Relaxed surfaces of Zr4BN (R-3m)

Miller indices refer to the conventional cell with roughly a = 3.4 Å, c = 31.5 Å. A slab's termination, or an adsorbate's site, needn't be the most stable one. Unless it was free, the lattice is the bulk crystal's, which may come from another functional.

A (1 0 -1 22) slab (16 B, 16 N and 64 Zr atoms), relaxed in r2SCAN with the first 48 atoms held:
96
Lattice="6.7343 0 0 0 23.9015 0 0 0 28.5567" pbc="T T F"
N 0 6.06 11.727
N 3.367 6.06 11.727
B 1.684 18.011 11.727
B 5.051 18.011 11.727
Zr 0 3.782 11.939
Zr 3.367 3.782 11.939
Zr 1.684 15.679 12.046
Zr 5.051 15.679 12.046
Zr 0 22.952 12.71
Zr 3.367 22.952 12.71
Zr 1.684 10.947 12.818
Zr 5.051 10.947 12.818
N 1.684 8.669 13.03
N 5.051 8.669 13.03
B 0 20.62 13.03
B 3.367 20.62 13.03
Zr 1.684 6.39 13.241
Zr 5.051 6.39 13.241
Zr 0 18.287 13.349
Zr 3.367 18.287 13.349
Zr 1.684 1.659 14.013
Zr 5.051 1.659 14.013
Zr 0 13.556 14.121
Zr 3.367 13.556 14.121
N 0 11.278 14.332
N 3.367 11.278 14.332
B 1.684 23.229 14.332
B 5.051 23.229 14.332
Zr 0 8.999 14.544
Zr 3.367 8.999 14.544
Zr 1.684 20.896 14.651
Zr 5.051 20.896 14.651
Zr 0 4.268 15.316
Zr 3.367 4.268 15.316
Zr 1.684 16.165 15.423
Zr 5.051 16.165 15.423
B 0 1.936 15.635
B 3.367 1.936 15.635
N 1.684 13.887 15.635
N 5.051 13.887 15.635
Zr 1.684 11.608 15.846
Zr 5.051 11.608 15.846
Zr 0 23.505 15.954
Zr 3.367 23.505 15.954
Zr 1.684 6.877 16.618
Zr 5.051 6.877 16.618
Zr 0 18.774 16.726
Zr 3.367 18.774 16.726
B 5.241 10.625 7.17
Zr 6.669 12.444 7.447
Zr 3.468 12.177 7.525
B 6.68 10.132 7.691
Zr 5.039 14.934 8.832
Zr 1.683 14.98 8.812
B 1.694 12.636 8.987
B 5.06 12.656 9.137
Zr 1.611 10.294 9.338
Zr 5.078 10.234 9.435
Zr 0.004 17.678 10.147
Zr 3.361 17.662 10.152
Zr 1.684 5.857 10.341
Zr 5.05 5.864 10.341
B 3.364 15.331 10.38
B 0.001 15.362 10.373
N 1.684 3.858 10.715
N 5.05 3.862 10.716
Zr 3.339 12.905 10.698
Zr 0.034 12.967 10.729
Zr 1.683 20.312 11.446
Zr 5.05 20.317 11.447
Zr 0.003 8.384 11.548
Zr 3.363 8.391 11.561
B 1.683 4.591 16.951
B 5.051 4.591 16.952
N 0.001 16.47 16.952
N 3.367 16.47 16.951
Zr 0.001 14.207 17.113
Zr 3.367 14.207 17.112
Zr 1.684 2.259 17.267
Zr 5.051 2.259 17.266
Zr 1.684 21.327 17.938
Zr 5.051 21.327 17.938
N 1.684 19.041 18.249
N 5.051 19.041 18.249
Zr 0 4.971 18.427
Zr 3.366 4.964 18.428
Zr 1.684 16.798 18.419
Zr 5.05 16.799 18.419
Zr 0 23.814 19.251
Zr 3.368 23.814 19.252
N 0.001 21.578 19.452
N 3.368 21.578 19.452
Zr 0 19.385 19.712
Zr 3.368 19.386 19.711
Zr 1.684 21.874 20.858
Zr 5.051 21.873 20.858

A (1 0 -1 16) slab (7 B, 7 N and 28 Zr atoms), relaxed in r2SCAN:
42
Lattice="3.3672 0 0 0 18.8644 0 0 0 25.1128" pbc="T T F"
Zr 0.095 6.057 7.513
Zr 1.779 2.052 7.709
Zr 0.095 11.901 7.657
N 0.095 13.946 7.831
Zr 0.095 16.028 7.922
B 0.095 3.573 7.982
B 1.779 6.682 8.888
Zr 1.779 9.044 9.009
Zr 1.779 13.841 9.317
N 1.779 16.112 9.313
Zr 1.779 4.392 9.481
Zr 1.779 18.351 9.49
Zr 0.095 6.735 10.656
B 0.095 9.107 10.651
Zr 0.095 1.916 10.879
Zr 0.095 11.465 10.866
Zr 0.095 16.218 10.925
N 0.095 18.505 10.982
Zr 1.779 9.11 12.345
N 1.779 2.043 12.528
B 1.779 11.475 12.528
Zr 1.779 18.686 12.488
Zr 1.779 4.264 12.568
Zr 1.779 13.839 12.711
N 0.095 4.444 14.074
Zr 0.095 6.731 14.13
Zr 0.095 2.169 14.177
Zr 0.095 11.484 14.189
B 0.095 13.843 14.404
Zr 0.095 16.214 14.4
Zr 1.779 4.599 15.565
Zr 1.779 18.558 15.575
N 1.779 6.837 15.742
Zr 1.779 9.108 15.738
Zr 1.779 13.905 16.046
B 1.779 16.267 16.167
B 0.095 0.512 17.073
Zr 0.095 6.922 17.133
N 0.095 9.003 17.224
Zr 1.779 2.033 17.346
Zr 0.095 11.048 17.398
Zr 0.095 16.892 17.542

A (1 0 -1 19) slab (16 B, 16 N and 64 Zr atoms), relaxed in r2SCAN:
96
Lattice="6.7343 0 0 -1.6836 21.3324 0 0 0 26.8197" pbc="T T F"
Zr 3.366 6.187 7.712
Zr -0.004 6.31 7.744
N 3.365 4.137 7.852
Zr 1.678 17.152 8.183
Zr 5.048 17.153 8.182
Zr -0.005 13.299 8.694
Zr 3.363 13.305 8.695
Zr 1.689 4.021 9.036
Zr 5.04 4.022 9.041
Zr 5.06 8.552 9.149
B 1.678 14.769 9.083
B 5.048 14.77 9.083
N 1.719 6.298 9.161
N 5.013 6.3 9.161
Zr 1.67 8.551 9.152
B -0.005 18.127 9.387
B 3.364 18.13 9.382
Zr -0.014 20.491 9.393
Zr 3.374 20.499 9.392
Zr -0.004 15.906 10.323
Zr 3.361 15.906 10.321
N 3.366 8.685 10.644
Zr 0 10.928 10.648
Zr 3.365 10.922 10.645
Zr -0.002 6.417 10.694
Zr 3.367 6.471 10.723
N -0.002 8.668 10.665
B 5.047 20.732 10.928
B 1.682 20.755 10.906
Zr -0.001 1.754 10.96
Zr 3.366 1.801 10.967
Zr 1.683 18.395 11.137
Zr 5.043 18.38 11.141
Zr 1.681 13.492 11.726
Zr 5.049 13.493 11.725
N 1.686 11.214 12.116
N 5.046 11.215 12.116
Zr 1.676 8.914 12.227
Zr 5.056 8.916 12.221
B 1.683 1.848 12.609
B 5.049 1.855 12.603
Zr 1.684 4.204 12.559
Zr 5.051 4.214 12.563
Zr 0.007 20.833 12.634
Zr 3.354 20.843 12.645
Zr 0.001 15.964 13.265
Zr 3.368 15.963 13.264
N 0 13.759 13.41
N 3.367 13.758 13.41
Zr 0 11.555 13.556
Zr 3.366 11.553 13.555
B 0.002 4.33 14.216
B 3.367 4.337 14.211
Zr 0.013 6.674 14.175
Zr 3.36 6.685 14.186
Zr 0 1.971 14.257
Zr 3.366 1.981 14.261
Zr 1.691 18.603 14.592
Zr 5.046 18.601 14.599
N 1.681 16.304 14.704
N 5.055 16.303 14.704
Zr 1.686 14.025 15.094
Zr 5.052 14.025 15.095
Zr 1.684 9.123 15.683
Zr 5.059 9.138 15.678
Zr 1.685 4.385 15.853
Zr 5.052 4.431 15.86
B 1.686 6.762 15.914
B 5.055 6.786 15.892
Zr 0 21.047 16.097
Zr 3.369 21.1 16.126
Zr 0.002 16.595 16.175
Zr 3.367 16.589 16.172
N 0.001 18.832 16.175
N 3.369 18.85 16.155
Zr 0.006 11.611 16.499
Zr 3.371 11.612 16.497
Zr -0.007 7.019 17.428
Zr 3.381 7.026 17.427
B 0.003 9.388 17.438
B 3.372 9.391 17.432
B 1.689 12.749 17.737
B 5.054 12.748 17.737
Zr 1.697 18.967 17.667
Zr 5.041 18.965 17.671
N -1.646 21.217 17.658
N 1.649 21.22 17.659
Zr 0.011 2.163 17.779
Zr 3.361 2.164 17.784
Zr 0.004 14.213 18.125
Zr 3.372 14.219 18.126
Zr 1.689 10.365 18.636
Zr 5.053 10.365 18.638
N 1.686 2.048 18.967
Zr 1.684 -0.002 19.107
Zr 3.371 21.208 19.076

A (02-27) slab (8 B, 8 N and 32 Zr atoms), relaxed in r2SCAN with the first 19 atoms held:
48
Lattice="3.3672 0 0 1.6836 22.4114 0 0 0 26.5018" pbc="T T F"
Zr 3.367 15.934 11.01
Zr 1.684 7.547 11.398
B 1.684 14.374 11.533
Zr 1.684 21.201 11.668
Zr 3.367 12.814 12.056
N 3.367 19.755 12.227
Zr 1.684 4.285 12.399
Zr 1.684 18.31 12.787
B 3.367 2.726 12.922
Zr 3.367 9.552 13.057
Zr 1.684 1.166 13.445
N 1.684 8.107 13.616
Zr 1.684 15.048 13.788
Zr 3.367 6.662 14.176
B 3.367 13.489 14.311
Zr 3.367 20.315 14.446
Zr 1.684 11.929 14.834
N 1.684 18.87 15.006
Zr 3.367 3.4 15.177
Zr 3.367 11.145 7.77
N 1.684 9.76 8.067
Zr 1.684 16.792 8.325
B 3.367 15.275 8.622
Zr 3.367 8.43 8.799
Zr 3.367 21.911 9.12
Zr 1.684 13.722 9.272
N 1.684 20.56 9.42
Zr 3.367 5.23 9.679
B 1.684 3.68 10.055
Zr 3.367 19.153 10.078
Zr 1.684 10.487 10.336
Zr 3.367 2.116 10.644
N 3.367 9.023 10.918
Zr 3.367 17.405 15.513
B 1.684 1.823 15.72
Zr 1.684 8.659 15.795
Zr 3.367 0.288 16.372
N 3.367 7.253 16.416
Zr 3.367 14.137 16.57
Zr 1.684 5.823 16.696
B 1.684 12.583 17.218
Zr 1.684 19.478 17.156
Zr 3.367 11.075 17.521
N 3.367 18.075 17.768
Zr 1.684 2.592 17.915
Zr 1.684 16.706 18.075
B 3.367 1.081 18.662
Zr 3.367 21.972 18.977

A (2 0 -2 17) slab (18 B, 18 N and 72 Zr atoms), relaxed in r2SCAN with the first 48 atoms held:
108
Lattice="6.7343 0 0 -1.6836 27.0005 0 0 0 27.1074" pbc="T T F"
Zr 0 13.995 11.387
Zr 3.367 13.995 11.387
N 1.684 9.039 11.536
N 5.051 9.039 11.536
Zr 0 4.082 11.684
Zr 3.367 4.082 11.684
Zr 1.684 21.287 11.89
Zr 5.051 21.287 11.89
B 0 16.235 12.112
B 3.367 16.235 12.112
Zr 1.684 11.183 12.335
Zr 5.051 11.183 12.335
Zr 1.684 1.388 12.54
Zr 5.051 1.388 12.54
N 1.684 23.431 12.689
N 5.051 23.431 12.689
Zr 0 18.475 12.837
Zr 3.367 18.475 12.837
Zr 0 8.679 13.043
Zr 3.367 8.679 13.043
B 1.684 3.627 13.265
B 5.051 3.627 13.265
Zr 1.684 25.576 13.488
Zr 5.051 25.576 13.488
Zr 1.684 15.78 13.693
Zr 5.051 15.78 13.693
N 0 10.823 13.842
N 3.367 10.823 13.842
Zr 1.684 5.867 13.991
Zr 5.051 5.867 13.991
Zr 0 23.072 14.196
Zr 3.367 23.072 14.196
B 1.684 18.02 14.419
B 5.051 18.02 14.419
Zr 0 12.968 14.641
Zr 3.367 12.968 14.641
Zr 0 3.172 14.847
Zr 3.367 3.172 14.847
N 0 25.216 14.995
N 3.367 25.216 14.995
Zr 1.684 20.259 15.144
Zr 5.051 20.259 15.144
Zr 1.684 10.464 15.349
Zr 5.051 10.464 15.349
B 0 5.412 15.572
B 3.367 5.412 15.572
Zr 1.684 0.36 15.794
Zr 5.051 0.36 15.794
B 0.232 13.005 7.785
B 1.672 13.808 7.806
Zr 3.431 15.172 8.273
Zr -0.035 15.277 8.283
B 1.896 0.399 8.826
B 3.343 1.191 8.919
Zr 5.178 12.297 9.078
Zr 1.691 22.225 9.071
Zr 5.043 22.196 9.065
Zr 1.778 12.138 9.34
Zr 5.115 2.527 9.422
Zr 1.636 2.635 9.435
B 1.736 14.516 9.594
Zr 0 19.658 9.619
Zr 3.366 19.662 9.6
B 5.036 14.5 9.747
Zr 3.376 9.446 10.07
Zr -0.002 9.461 10.062
Zr -1.58 26.612 10.071
Zr 1.719 26.442 10.346
N 0.005 21.757 10.399
N 3.365 21.755 10.41
Zr 1.669 16.72 10.553
Zr 5.044 16.77 10.559
B 3.412 1.847 10.734
Zr 1.665 6.983 10.842
Zr 5.056 6.988 10.841
B -0.011 1.802 10.897
Zr -0.008 23.832 11.236
Zr 3.391 23.836 11.237
Zr 0.001 17.644 16.04
Zr 3.367 17.638 16.036
N 1.681 12.587 16.203
N 5.053 12.588 16.199
Zr -0.003 7.65 16.362
Zr 3.374 7.652 16.352
Zr 5.05 24.748 16.428
Zr 1.684 24.75 16.426
B -0.001 19.915 16.763
B 3.368 19.908 16.765
Zr 1.683 14.646 17.134
Zr 5.052 14.648 17.134
Zr 1.683 5.145 17.167
Zr 5.053 5.138 17.164
N 1.681 26.886 17.325
N 5.053 26.888 17.319
Zr -0.003 12.079 17.521
Zr 3.369 12.078 17.514
Zr -0.003 22.088 17.597
Zr 3.366 22.088 17.584
Zr 0.004 1.976 18.201
Zr 3.363 1.973 18.199
N 0 14.02 18.171
N 3.367 14.021 18.165
Zr 1.683 19.52 18.248
Zr 5.053 19.532 18.253
Zr -0.004 26.406 18.641
Zr 3.37 26.405 18.633
N 5.05 1.359 19.246
N 1.683 1.356 19.26

A (2 0 -2 11) slab (16 B, 16 N and 64 Zr atoms), relaxed in r2SCAN with the first 38 atoms held:
96
Lattice="6.7343 0 0 -1.6836 23.8809 0 0 0 26.1875" pbc="T T F"
Zr 0 3.587 11.025
Zr 3.367 3.587 11.025
Zr 1.684 0.644 11.411
Zr 5.051 0.644 11.411
N 0 11.288 11.517
N 3.367 11.288 11.517
Zr 1.684 21.931 11.623
Zr 5.051 21.931 11.623
Zr 0 18.989 12.009
Zr 3.367 18.989 12.009
B 0 5.644 12.169
B 3.367 5.644 12.169
Zr 1.684 16.18 12.329
Zr 5.051 16.18 12.329
Zr 0 13.237 12.715
Zr 3.367 13.237 12.715
N 0 0 12.821
N 3.367 0 12.821
Zr 1.684 10.644 12.927
Zr 5.051 10.644 12.927
Zr 0 7.701 13.313
Zr 3.367 7.701 13.313
B 1.684 18.237 13.473
B 5.051 18.237 13.473
Zr 1.684 4.892 13.632
Zr 5.051 4.892 13.632
Zr 0 1.95 14.019
Zr 3.367 1.95 14.019
N 1.684 12.593 14.124
N 5.051 12.593 14.124
Zr 0 23.237 14.23
Zr 3.367 23.237 14.23
Zr 1.684 20.294 14.617
Zr 5.051 20.294 14.617
B 1.684 6.949 14.776
B 5.051 6.949 14.776
Zr 0 17.485 14.936
Zr 3.367 17.485 14.936
Zr -0.001 10.801 7.76
Zr 3.368 10.798 7.759
Zr 0 4.845 8.023
Zr 3.364 4.842 8.02
Zr 1.683 8.216 7.959
Zr 5.05 8.217 7.956
Zr 1.683 2.249 8.402
Zr 5.047 2.254 8.408
Zr 1.682 23.298 8.903
Zr 5.051 23.294 8.904
N 1.684 10.135 9.022
N 5.05 10.135 9.022
Zr 1.682 17.479 9.326
Zr 5.052 17.464 9.312
Zr 0 20.709 9.285
Zr 3.367 20.712 9.282
B 1.684 4.277 9.506
B 5.05 4.285 9.505
Zr 0.004 14.864 9.661
Zr 3.355 14.86 9.655
Zr 1.685 12.034 10.175
Zr 5.05 12.033 10.18
N 0.001 22.637 10.273
N 3.367 22.64 10.27
Zr -0.003 9.365 10.373
Zr 3.371 9.363 10.376
Zr 1.686 6.365 10.62
Zr 5.049 6.372 10.637
B -0.004 16.898 10.814
B 3.37 16.894 10.814
N 5.048 1.347 15.44
Zr -0.01 11.898 15.432
N 1.662 1.314 15.457
Zr 3.367 11.867 15.472
Zr 1.689 14.498 15.49
Zr 5.048 14.504 15.493
Zr 1.651 9.067 15.754
Zr 5.005 8.951 15.99
B 0.014 19.516 16.146
Zr 3.363 6.2 16.257
Zr 0.025 6.311 16.305
B 3.308 19.437 16.295
N 0 13.726 16.358
N 3.37 13.707 16.37
Zr 1.647 3.215 16.677
Zr 5.063 3.207 16.709
Zr -0.015 0.603 16.796
Zr 3.344 0.64 16.762
Zr 3.275 21.694 16.976
B 3.225 8.292 17.314
Zr -0.107 21.485 17.303
B 1.78 7.517 17.426
Zr 5.076 18.479 17.449
Zr 1.612 18.536 17.457
N -0.002 2.456 17.649
N 3.35 2.519 17.6
B 3.352 19.801 18.203
B 4.802 20.594 18.38

A (1 0 -1 13) slab (12 B, 12 N and 48 Zr atoms), relaxed in r2SCAN with the first 28 atoms held:
72
Lattice="6.7343 0 0 -1.6836 16.5429 0 0 0 27.2331" pbc="T T F"
Zr 1.684 0.59 11.505
Zr 5.051 0.59 11.505
Zr 1.684 5.369 11.872
Zr 5.051 5.369 11.872
N 1.684 7.633 12.205
N 5.051 7.633 12.205
Zr 1.684 9.897 12.538
Zr 5.051 9.897 12.538
Zr 1.684 14.677 12.905
Zr 5.051 14.677 12.905
B 0 0.476 13.146
B 3.367 0.476 13.146
Zr 0 2.817 13.387
Zr 3.367 2.817 13.387
Zr 0 7.597 13.754
Zr 3.367 7.597 13.754
N 0 9.861 14.087
N 3.367 9.861 14.087
Zr 0 12.125 14.42
Zr 3.367 12.125 14.42
Zr 1.684 0.361 14.787
Zr 5.051 0.361 14.787
B 1.684 2.703 15.028
B 5.051 2.703 15.028
Zr 1.684 5.045 15.269
Zr 5.051 5.045 15.269
Zr 1.684 9.824 15.636
Zr 5.051 9.824 15.636
B 4.967 11.387 7.437
B 3.512 10.609 7.563
Zr 0.084 12.648 7.636
Zr 3.292 12.902 7.655
Zr 1.675 5.7 8.908
Zr 5.056 5.729 8.911
Zr 1.745 10.14 8.979
B 5.084 12.464 9.064
Zr 5.066 10.012 9.225
B 1.673 12.494 9.279
Zr 5.04 14.845 9.595
Zr 1.671 14.881 9.599
Zr -0.002 3.355 9.97
Zr 3.369 3.353 9.978
N -0.002 5.541 10.33
N 3.37 5.533 10.324
Zr 0.019 7.736 10.712
Zr 3.357 7.723 10.711
Zr -0.033 12.339 10.883
Zr 3.391 12.393 10.93
B -0.015 14.746 11.191
B 3.368 14.762 11.202
N 1.684 12.024 16.002
N 5.051 12.025 16.004
Zr 1.683 14.265 16.248
Zr 5.051 14.263 16.248
Zr 0 2.68 16.689
Zr 3.368 2.682 16.689
B 0.001 5.048 16.928
B 3.367 5.051 16.925
Zr 0 7.365 17.252
Zr 3.368 7.366 17.262
Zr 0 11.928 17.49
Zr 3.367 11.928 17.49
N 0 14.241 17.831
N 3.367 14.239 17.833
Zr 0.001 16.483 18.279
Zr 3.366 16.482 18.279
Zr 1.685 5.045 18.464
Zr 5.05 5.036 18.463
Zr 1.683 14.075 19.243
Zr 5.052 14.075 19.242
N 1.684 16.104 19.432
N 5.05 16.104 19.429

A (10-17) slab (10 B, 10 N and 40 Zr atoms), relaxed in r2SCAN:
60
Lattice="6.7343 0 0 -1.6836 12.6606 0 0 0 27.2957" pbc="T T F"
Zr -0.018 5.148 8.01
Zr 3.504 5.051 8.135
N 5.042 12.653 8.052
Zr -0.032 2.002 8.596
Zr 3.348 2.05 8.639
B 5.09 6.679 8.706
Zr -0.022 12.12 9.11
Zr 3.372 12.113 9.125
B 1.703 6.022 9.167
Zr 1.671 8.809 9.463
Zr 5.067 9.009 9.519
N 5.068 1.547 9.968
N 1.64 1.601 9.97
Zr -0.122 6.456 10.595
Zr 3.497 6.49 10.603
Zr 1.699 3.769 10.818
Zr 5.036 3.609 10.924
B 0.029 8.735 11.045
B 3.34 8.771 11.024
Zr 3.348 1.068 11.448
Zr 0.007 1.11 11.512
Zr 0.005 10.849 12.086
Zr 3.364 10.861 12.101
N 0.019 3.148 12.422
N 3.347 3.127 12.413
Zr 1.687 8.076 12.64
Zr 5.053 8.15 12.684
Zr -0.016 5.16 13.446
Zr 3.388 5.186 13.412
B 1.681 10.21 13.65
B 5.053 10.287 13.646
Zr 1.7 2.676 13.85
Zr 5.03 2.65 13.884
Zr 1.682 12.347 14.612
Zr 5.047 12.421 14.656
N 1.665 4.688 14.874
N 5.071 4.709 14.882
Zr -0.005 9.648 15.21
Zr 3.371 9.635 15.195
Zr 1.677 6.726 15.784
Zr 5.07 6.767 15.847
B 3.394 11.725 16.272
B -0.029 11.761 16.251
Zr 3.382 4.227 16.372
Zr -0.015 4.067 16.478
Zr 4.921 1.345 16.693
Zr 1.805 1.38 16.701
N 0.044 6.235 17.325
N 3.35 6.289 17.328
Zr 1.667 11.487 17.777
Zr 5.064 11.687 17.833
B -0.019 1.814 18.128
Zr 0.022 8.377 18.186
Zr 3.363 8.383 18.17
B 3.328 1.157 18.59
Zr 1.716 5.833 18.7
Zr 5.07 5.786 18.657
Zr 4.914 2.785 19.161
N 1.692 7.844 19.244
Zr 1.701 2.688 19.286
